Relaxed surfaces of La2Sn2O7 (Fd-3m)

Miller indices refer to the conventional cell with roughly a = 10.7 Å. A slab's termination, or an adsorbate's site, needn't be the most stable one. Unless it was free, the lattice is the bulk crystal's, which may come from another functional.

A (331) slab (20 La, 70 O and 20 Sn atoms), relaxed in r2SCAN with the first 42 atoms held:
110
Lattice="7.5858 0 0 3.7929 16.5329 0 0 0 27.7748" pbc="T T F"
O 5.689 6.055 11.734
Sn 3.793 5.221 11.93
Sn 7.586 5.221 11.93
Sn 5.689 13.487 11.93
La 9.482 13.487 11.93
O 1.896 4.387 12.127
O 4.135 12.261 12.571
O 7.243 12.261 12.571
O 5.689 1.776 12.742
O 1.896 1.305 12.853
O 3.451 6.883 13.135
O 7.928 6.883 13.135
La 0 0 13.161
La 3.793 0 13.161
Sn 1.896 8.266 13.161
La 5.689 8.266 13.161
O 3.451 9.65 13.187
O 7.928 9.65 13.187
O 9.482 15.228 13.469
O 5.689 14.756 13.58
O 4.135 4.272 13.751
O 7.243 4.272 13.751
O 9.482 12.146 14.195
La 1.896 3.046 14.392
Sn 5.689 3.046 14.392
Sn 3.793 11.312 14.392
Sn 7.586 11.312 14.392
O 5.689 10.478 14.588
O 4.135 1.819 15.032
O 7.243 1.819 15.032
O 1.896 7.868 15.203
O 5.689 7.396 15.315
La 3.793 6.091 15.622
La 7.586 6.091 15.622
O 4.135 12.974 15.597
O 7.243 12.974 15.597
Sn 5.689 14.358 15.622
La 9.482 14.358 15.622
O 4.135 15.741 15.648
O 7.243 15.741 15.648
O 1.896 4.786 15.93
O 5.689 4.315 16.041
O 5.689 5.685 7.921
O 1.896 5.987 7.913
La 9.482 12.807 8.115
O 4.025 11.613 8.159
O 7.354 11.613 8.159
O 4.18 14.214 8.22
O 7.199 14.214 8.22
La 3.795 4.433 8.348
La 7.584 4.433 8.348
Sn 5.689 12.752 8.362
O 1.896 3.114 8.526
O 5.689 2.797 8.656
O 3.549 8.575 8.994
O 7.829 8.575 8.994
Sn 1.896 7.397 9.411
La 5.689 7.422 9.371
O 5.689 16.483 9.434
O 9.482 14.959 9.481
Sn 3.864 15.634 9.579
Sn 7.515 15.634 9.579
O 3.441 6.127 10.137
O 7.938 6.127 10.137
O 9.482 11.924 10.204
O 5.689 12.283 10.311
La 3.769 10.408 10.482
La 7.61 10.408 10.482
O 4.174 0.781 10.605
O 7.205 0.781 10.605
La 1.896 2.197 10.562
Sn 5.689 2.226 10.607
O 4.101 3.531 10.785
O 7.277 3.531 10.785
O 5.689 9.203 11.011
O 9.482 8.662 11.128
O 4.099 14.705 11.351
O 7.279 14.705 11.351
O 3.493 10.326 16.187
O 7.886 10.326 16.187
O 1.896 1.774 16.705
La 5.689 9.332 16.781
Sn 3.784 0.837 16.866
Sn 7.594 0.837 16.866
Sn 9.482 9.249 16.864
O 5.689 0.07 17.118
O 3.487 7.919 17.537
O 7.892 7.919 17.537
O 5.689 13.851 17.581
O 9.482 13.647 17.838
Sn 5.689 3.808 17.934
O 4.126 2.568 18.024
O 7.252 2.568 18.024
La 1.896 3.66 18.106
La 3.791 12.198 18.177
La 7.588 12.198 18.177
O 4.124 5.157 18.274
O 7.255 5.157 18.274
O 9.482 10.596 18.409
O 5.689 10.923 18.367
O 4.21 16.422 18.619
O 7.169 16.422 18.619
Sn 3.792 6.906 19.22
Sn 7.587 6.906 19.22
Sn 5.689 15.075 19.15
La 9.482 15.337 19.293
O 1.896 6.37 19.778
O 5.689 7.372 19.751
O 4.018 14.07 19.82
O 7.361 14.07 19.82

A (110) slab (12 La, 42 O and 12 Sn atoms), relaxed in r2SCAN:
66
Lattice="7.5858 0 0 0 10.728 0 0 0 27.0187" pbc="T T F"
La 5.689 7.069 7.844
Sn 1.896 8.054 7.894
O 4.956 4.723 8.1
O 6.423 4.723 8.1
O 0.376 6.823 8.389
O 3.417 6.823 8.389
O 5.689 9.14 9.306
O 1.896 1.183 9.734
O 1.896 8.958 9.737
La 3.839 0.026 9.845
La 7.539 0.026 9.845
O 5.689 1.486 9.823
O 1.896 4.561 9.764
Sn 0.025 5.372 9.817
Sn 3.768 5.372 9.817
O 5.689 6.285 10.054
O 4.147 3.953 11.22
O 7.232 3.953 11.22
O 0.371 6.682 11.363
O 3.422 6.682 11.363
La 1.896 2.679 11.498
Sn 5.689 2.608 11.577
Sn 1.896 8.054 11.625
La 5.689 8.084 11.575
O 0.314 9.391 11.934
O 3.479 9.391 11.934
O 4.093 1.34 11.976
O 7.285 1.34 11.976
Sn 0.015 0.003 13.509
Sn 3.778 0.003 13.509
O 1.896 0.789 13.509
O 5.689 3.487 13.509
O 1.896 4.001 13.509
La 3.799 5.346 13.509
La 7.58 5.346 13.509
O 5.689 6.751 13.509
O 1.896 7.263 13.509
O 5.689 9.936 13.509
O 4.093 1.34 15.043
O 7.285 1.34 15.043
O 0.314 9.391 15.084
O 3.479 9.391 15.084
Sn 5.689 2.608 15.442
Sn 1.896 8.054 15.394
La 5.689 8.084 15.443
La 1.896 2.679 15.521
O 0.371 6.682 15.656
O 3.422 6.682 15.656
O 4.147 3.953 15.799
O 7.232 3.953 15.799
O 5.689 6.285 16.965
La 3.839 0.026 17.174
La 7.539 0.026 17.174
O 5.689 1.486 17.196
Sn 0.025 5.372 17.201
Sn 3.768 5.372 17.201
O 1.896 1.183 17.284
O 1.896 4.561 17.254
O 1.896 8.958 17.282
O 5.689 9.14 17.712
O 0.376 6.823 18.63
O 3.417 6.823 18.63
O 4.956 4.723 18.919
O 6.423 4.723 18.919
Sn 1.896 8.054 19.125
La 5.689 7.069 19.175

A (111) slab (8 La, 28 O and 8 Sn atoms), relaxed in r2SCAN with the first 18 atoms held:
44
Lattice="7.5858 0 0 -3.7929 6.5695 0 0 0 26.4791" pbc="T T F"
La 0 0 11.412
La 3.793 0 11.412
La -1.896 3.285 11.412
Sn 1.896 3.285 11.412
O -1.896 5.475 12.186
O 0.342 2.387 12.465
O 3.451 2.387 12.465
O 1.896 5.079 12.465
O 4.135 0.198 14.014
O 7.243 0.198 14.014
O 5.689 2.889 14.014
Sn 0 2.19 14.508
Sn 3.793 2.19 14.508
La -1.896 5.475 14.508
Sn 1.896 5.475 14.508
O 1.896 1.49 15.003
O 0.342 4.182 15.003
O 3.451 4.182 15.003
O 0.346 2.389 7.761
O 3.447 2.389 7.761
O 1.896 5.076 7.761
La 5.689 1.095 8.074
Sn 1.896 1.171 8.338
Sn 0.066 4.342 8.338
Sn 3.727 4.342 8.338
O -1.896 3.696 8.494
O -3.437 6.364 8.494
O -0.356 6.364 8.494
O 5.689 1.095 10.327
O 1.896 1.471 10.332
O 0.326 4.191 10.332
O 3.467 4.191 10.332
O -0.363 1.981 16.481
O 4.155 1.981 16.481
O 1.896 5.893 16.481
O -1.896 5.475 16.727
Sn 5.689 1.095 17.646
La 1.896 1.105 17.674
La 0.009 4.375 17.674
La 3.784 4.375 17.674
O 1.896 3.285 18.314
O 4.03 0.137 18.473
O 7.348 0.137 18.473
O 5.689 3.01 18.473

A (211) slab (20 La, 70 O and 20 Sn atoms), relaxed in r2SCAN with the first 40 atoms held:
110
Lattice="7.5858 0 0 0 18.5814 0 0 0 26.5892" pbc="T T F"
O 0.342 2.602 11.302
O 3.451 2.602 11.302
O 0.342 7.248 11.302
O 3.451 7.248 11.302
O 5.689 8.796 11.804
O 5.689 13.441 11.804
Sn 1.896 6.194 12.2
La 5.689 6.194 12.2
O 1.896 13.162 12.2
La 1.896 15.484 12.2
Sn 5.689 15.484 12.2
O 1.896 17.807 12.2
O 5.689 3.592 12.595
O 5.689 17.528 12.595
O 0.342 5.14 13.097
O 3.451 5.14 13.097
O 0.342 9.785 13.097
O 3.451 9.785 13.097
Sn 0 3.097 13.295
Sn 3.793 3.097 13.295
La 0 12.388 13.295
La 3.793 12.388 13.295
O 4.135 1.054 13.492
O 7.243 1.054 13.492
O 4.135 14.99 13.492
O 7.243 14.99 13.492
O 1.896 2.602 13.994
O 1.896 7.248 13.994
La 1.896 0 14.39
Sn 5.689 0 14.39
O 5.689 6.968 14.39
Sn 1.896 9.291 14.39
La 5.689 9.291 14.39
O 5.689 11.613 14.39
O 1.896 11.334 14.785
O 1.896 15.979 14.785
O 4.135 3.592 15.287
O 7.243 3.592 15.287
O 4.135 17.528 15.287
O 7.243 17.528 15.287
O 1.896 6.545 7.704
La 5.689 18.088 7.773
O 5.689 11.556 8.073
O 5.689 15.625 8.154
O 0.064 17.398 8.547
O 3.729 17.398 8.547
O 0.214 3.675 8.841
O 3.579 3.675 8.841
Sn 5.689 9.799 8.765
La 0.183 6.09 8.93
La 3.61 6.09 8.93
O 4.171 8.68 9.115
O 7.208 8.68 9.115
Sn 3.849 15.483 9.057
Sn 7.53 15.483 9.057
O 4.002 13.491 9.29
O 7.376 13.491 9.29
O 1.896 15.003 9.361
O 5.689 0.753 9.663
O 1.896 1.015 9.809
Sn 1.896 3.062 9.914
O 5.689 5.511 9.942
La 1.896 12.278 9.901
Sn 5.689 12.556 9.939
La 5.689 3.17 10.024
O 1.896 5.158 10.432
O 1.896 9.932 10.599
O 4.237 11.201 10.635
O 7.141 11.201 10.635
La 0.057 0.119 10.99
La 3.736 0.119 10.99
O 4.105 15.977 10.967
O 7.273 15.977 10.967
Sn 0.06 9.24 11.152
Sn 3.733 9.24 11.152
La 0.047 6.112 15.524
La 3.746 6.112 15.524
Sn 0.013 15.477 15.514
Sn 3.78 15.477 15.514
O 0.315 8.784 15.599
O 3.478 8.784 15.599
O 0.342 13.427 15.589
O 3.451 13.427 15.589
O 5.689 14.831 16.126
O 5.689 0.988 16.165
O 1.896 5.32 16.505
La 1.896 3.059 16.637
Sn 1.896 12.429 16.601
La 5.689 12.35 16.605
O 1.896 0.624 16.665
Sn 5.689 3.041 16.652
O 5.689 5.128 17.038
O 5.689 9.821 17.144
O 0.229 11.346 17.301
O 3.564 11.346 17.301
Sn 0.112 9.342 17.513
Sn 3.681 9.342 17.513
O 0.045 16.099 17.493
O 3.748 16.099 17.493
La 3.931 0.024 17.567
La 7.448 0.024 17.567
O 4.043 2.425 17.746
O 7.335 2.425 17.746
O 4.164 7.418 17.892
O 7.215 7.418 17.892
O 1.896 13.631 18.178
O 1.896 9.181 18.348
La 5.689 15.578 18.508
Sn 5.689 6.378 18.643
O 5.689 17.711 18.873
